Relaxed point defects in ScN (Fm-3m)

Each is one defect in a periodic cell, named by the atoms that it adds and removes. Nearby atoms may have rearranged, and its site needn't be the most stable one. Unless it was free, the lattice is the bulk crystal's, which may come from another functional.

One interstitial H atom (HN16Sc16), relaxed in r2SCAN with the lattice free:
33
Lattice="-4.5088 4.5277 4.5088 -4.4898 -4.4898 4.4898 4.5277 -4.5088 4.5088" pbc="T T T"
Sc -0.002 -2.246 2.247
Sc -2.243 -0.005 2.247
N -2.234 -4.493 4.498
N 0.018 -2.255 4.499
Sc 2.275 -2.26 4.499
N -4.49 -2.237 4.498
Sc -2.234 -2.237 4.502
N -2.252 0.015 4.499
Sc 0.008 0.005 4.476
Sc -2.257 2.272 4.499
Sc -4.45 -4.453 4.599
Sc 0.027 -6.723 6.746
N 0.029 -4.509 6.745
Sc 0.058 -2.356 6.715
N -2.22 -2.223 6.745
Sc -6.72 0.024 6.746
N -4.506 0.026 6.745
Sc -2.353 0.055 6.715
N -4.48 -4.483 6.752
Sc -2.224 -4.494 6.757
N 2.275 -2.255 6.755
Sc -4.491 -2.227 6.757
N -2.252 2.272 6.755
H -0.558 -0.561 7.331
N -2.23 -4.487 9.003
Sc 0.017 -4.494 8.997
N -4.484 -2.233 9.003
Sc -2.216 -2.219 8.99
N 0.028 -2.223 8.993
Sc -4.491 0.014 8.997
N -2.22 0.025 8.993
N -4.453 -4.456 11.226
N -2.23 -2.233 11.257
